Relaxed structures: Fm-3m BaO(100) on Pmc21 AlInN2(100) [wurtzite (11-20)]

2 cells of BaO(100) on 1 of AlInN2(100), with [010] along [001]; the film is strained by +4.5% and −2.7% in the plane and −0.2% along its normal. The learned potential PET-MAD placed the film on the substrate, for up to three pairs of terminations. DFT then relaxed up to 6 Å on each side of the interface, with the rest of the substrate held and the rest of the film rigid, and the same atoms of each slab alone.

The interface (12 Al, 14 Ba, 12 In, 24 N and 14 O atoms), relaxed in r2SCAN+rVV10:
76
Lattice="5.3682 0 0 0 5.7621 0 0 0 50.4" pbc="T T F"
In 2.756 0.914 6.94
N 4.811 1.071 6.898
N 2.125 4.695 6.901
In 0.07 4.851 6.938
N 1.869 2.113 8.444
N 4.555 3.653 8.443
Al 5.357 1.951 8.46
Al 2.674 3.813 8.46
In 2.675 1.01 10.123
N 4.859 1.095 10.126
N 2.175 4.669 10.128
In 5.359 4.753 10.124
Al 0.011 1.957 11.759
N 1.888 2.109 11.759
N 4.572 3.653 11.759
Al 2.695 3.805 11.759
In 2.688 1.014 13.403
N 4.87 1.093 13.403
In 0.004 4.748 13.403
N 2.185 4.669 13.403
Al 0.011 1.957 15.047
N 1.888 2.109 15.047
N 4.572 3.653 15.047
Al 2.695 3.805 15.047
In 2.688 1.014 16.691
N 4.87 1.093 16.691
In 0.004 4.748 16.691
N 2.185 4.669 16.691
Al 0.011 1.957 18.335
N 1.888 2.109 18.335
N 4.572 3.653 18.335
Al 2.695 3.805 18.335
In 2.688 1.014 19.979
N 4.87 1.093 19.979
In 0.004 4.748 19.979
N 2.185 4.669 19.979
Al 0.014 1.948 21.619
N 1.891 2.116 21.62
N 4.576 3.647 21.623
Al 2.698 3.815 21.62
In 2.692 1.043 23.276
N 4.865 1.047 23.256
In 0.008 4.719 23.28
N 2.182 4.715 23.258
Al 0.029 1.953 24.839
N 1.848 2.181 24.842
Al 2.71 3.808 24.841
N 4.534 3.583 24.853
O 5.141 1.281 26.568
O 2.45 4.47 26.577
Ba 2.578 1.293 26.959
Ba 5.247 4.466 26.97
Ba 5.073 1.437 29.688
Ba 2.386 4.295 29.703
O 2.311 1.266 29.813
O 5.003 4.009 29.796
Ba 2.384 1.392 32.433
O 5.068 1.392 32.433
O 2.384 4.274 32.433
Ba 5.068 4.274 32.433
O 2.384 1.392 35.186
Ba 5.068 1.392 35.186
Ba 2.384 4.274 35.186
O 5.068 4.274 35.186
Ba 2.384 1.392 37.939
O 5.068 1.392 37.939
O 2.384 4.274 37.939
Ba 5.068 4.274 37.939
Ba 5.067 1.427 40.708
Ba 2.383 4.308 40.708
O 2.376 1.4 40.763
O 5.06 4.281 40.763
O 5.065 1.143 43.288
O 2.381 4.025 43.288
Ba 2.381 1.468 43.436
Ba 5.065 4.349 43.436

The strained slab of Fm-3m BaO(100) alone (14 Ba and 14 O atoms), relaxed in r2SCAN+rVV10:
28
Lattice="5.3682 0 0 0 5.7621 0 0 0 30.24" pbc="T T F"
Ba 2.367 1.442 6.894
Ba 5.051 4.324 6.894
O 5.051 1.16 7.027
O 2.367 4.042 7.027
O 2.367 1.339 9.532
O 5.052 4.219 9.533
Ba 5.051 1.438 9.604
Ba 2.367 4.319 9.604
Ba 2.368 1.384 12.366
O 5.052 1.384 12.366
O 2.368 4.266 12.366
Ba 5.052 4.266 12.366
O 2.368 1.384 15.119
Ba 5.052 1.384 15.119
Ba 2.368 4.266 15.119
O 5.052 4.266 15.119
Ba 2.368 1.384 17.872
O 5.052 1.384 17.872
O 2.368 4.266 17.872
Ba 5.052 4.266 17.872
Ba 5.05 1.419 20.641
Ba 2.366 4.3 20.641
O 2.36 1.392 20.696
O 5.044 4.273 20.696
O 5.048 1.135 23.221
O 2.364 4.017 23.221
Ba 2.364 1.46 23.369
Ba 5.048 4.341 23.369

The interface (12 Al, 14 Ba, 12 In, 24 N and 14 O atoms), relaxed in r2SCAN+rVV10:
76
Lattice="5.3682 0 0 0 5.7621 0 0 0 50.4" pbc="T T F"
N 1.823 2.096 6.724
N 4.508 3.668 6.722
Al 0.074 2.176 7.037
Al 2.759 3.588 7.038
In 2.658 0.976 8.308
In 5.342 4.79 8.309
N 4.833 1.093 8.43
N 2.15 4.671 8.431
N 1.902 2.084 10.018
N 4.587 3.679 10.017
Al 0.015 1.969 10.066
Al 2.7 3.794 10.066
In 2.688 1.014 11.679
N 4.87 1.093 11.679
In 0.004 4.748 11.679
N 2.185 4.669 11.679
Al 0.011 1.957 13.323
N 1.888 2.109 13.323
N 4.572 3.653 13.323
Al 2.695 3.805 13.323
In 2.688 1.014 14.967
N 4.87 1.093 14.967
In 0.004 4.748 14.967
N 2.185 4.669 14.967
Al 0.011 1.957 16.611
N 1.888 2.109 16.611
N 4.572 3.653 16.611
Al 2.695 3.805 16.611
In 2.688 1.014 18.255
N 4.87 1.093 18.255
In 0.004 4.748 18.255
N 2.185 4.669 18.255
Al 0.011 1.957 19.899
N 1.888 2.109 19.899
N 4.572 3.653 19.899
Al 2.695 3.805 19.899
N 4.854 1.088 21.514
N 2.169 4.676 21.51
In 2.669 1.02 21.566
In 5.353 4.743 21.566
Al 5.338 1.928 23.171
N 1.85 2.133 23.232
N 4.533 3.633 23.233
Al 2.653 3.839 23.168
N 4.793 1.022 24.703
N 2.108 4.748 24.694
In 2.669 1.035 24.852
In 5.353 4.736 24.85
O 2.478 1.429 27.069
O 5.163 4.327 27.06
Ba 5.213 1.582 27.154
Ba 2.529 4.254 27.158
Ba 2.478 1.465 29.93
Ba 5.163 4.381 29.926
O 5.141 1.249 29.982
O 2.454 4.146 29.988
O 2.475 1.44 32.67
Ba 5.159 1.44 32.67
Ba 2.475 4.321 32.67
O 5.159 4.321 32.67
Ba 2.475 1.44 35.423
O 5.159 1.44 35.423
O 2.475 4.321 35.423
Ba 5.159 4.321 35.423
O 2.475 1.44 38.177
Ba 5.159 1.44 38.177
Ba 2.475 4.321 38.177
O 5.159 4.321 38.177
Ba 2.473 1.475 40.946
Ba 5.157 4.356 40.946
O 5.151 1.447 41
O 2.466 4.328 41
O 2.471 1.191 43.526
O 5.155 4.072 43.526
Ba 5.155 1.515 43.673
Ba 2.471 4.396 43.673
